Relaxed point defects in La3Ga3Mo2O12 (P1)

Each is one defect in a periodic cell, named by the atoms that it adds and removes. Nearby atoms may have rearranged, and its site needn't be the most stable one. Unless it was free, the lattice is the bulk crystal's, which may come from another functional.

One Ga vacancy (Ga11La12Mo8O48, net moment 15 μB), relaxed in r2SCAN:
79
Lattice="-5.645 5.3464 -7.7824 0.0791 11.0152 0.1747 -5.6642 5.1013 -23.5087" pbc="T T T"
O -10.795 13.229 -29.328
O -10.761 18.834 -29.206
O -10.034 11.765 -27.184
Ga -8.413 16.1 -27.243
O -9.823 14.64 -27.148
O -10.009 17.237 -27.104
O -9.743 9.079 -26.976
O -8.033 10.368 -25.462
Ga -8.61 8.381 -25.437
O -8.1 16.103 -25.321
Mo -8.438 10.665 -23.41
Ga -5.635 13.348 -23.379
Mo -8.439 16.146 -23.414
O -6.76 9.413 -23.13
O -6.73 14.944 -23.124
O -7.131 12.179 -22.875
O -7.187 17.653 -22.891
La -5.655 5.25 -21.586
La -8.448 7.988 -21.464
La -5.572 10.761 -21.446
La -8.393 13.52 -21.409
O -8.884 10.505 -21.345
O -8.797 16.09 -21.336
O -7.085 6.556 -19.897
O -6.889 9.238 -19.911
O -6.897 14.859 -19.859
O -7.107 12.027 -19.841
Mo -5.564 7.938 -19.495
Mo -5.602 13.418 -19.395
Ga -8.375 16.184 -19.398
O -5.894 7.985 -17.583
O -7.913 10.328 -17.633
La -5.604 5.196 -17.547
La -5.495 10.594 -17.479
O -5.995 13.485 -17.507
O -7.901 15.864 -17.549
O -3.972 14.665 -15.906
O -4.558 6.39 -15.754
O -4.094 9.295 -15.694
O -4.541 11.913 -15.712
Ga -5.595 8.021 -15.594
Ga -5.606 13.519 -15.555
O -6.816 9.572 -15.297
O -6.712 15.124 -15.257
O -7.101 6.837 -15.135
O -7.095 12.346 -15.042
La -5.686 5.394 -13.668
O -5.175 8.047 -13.571
La -5.612 10.901 -13.63
O -5.144 13.635 -13.524
Ga -2.821 5.357 -11.651
Mo -5.622 8.015 -11.587
O -4.362 11.928 -11.451
Mo -5.601 13.523 -11.5
O -4.461 6.405 -11.43
O -3.98 9.231 -11.193
O -3.947 14.714 -11.1
Ga -2.983 2.967 -9.688
O -6.083 8.145 -9.698
Ga -2.914 8.515 -9.622
La -5.596 10.781 -9.622
O -5.908 13.457 -9.602
La -5.652 16.166 -9.545
O -4.043 3.796 -8.21
O -3.972 9.313 -8.114
O -4.672 6.456 -7.989
Mo -2.793 5.534 -7.908
Mo -2.724 11.083 -7.829
O -4.574 11.966 -7.791
La -2.75 2.828 -5.847
O -3.212 5.358 -5.819
La -2.72 8.36 -5.773
O -3.085 10.885 -5.764
O -1.256 4.184 -4.225
O -1.491 6.895 -4.246
O -1.449 12.39 -4.119
O -1.246 9.693 -4.045
Ga -2.761 5.51 -3.874
Ga -0.004 2.755 0.006
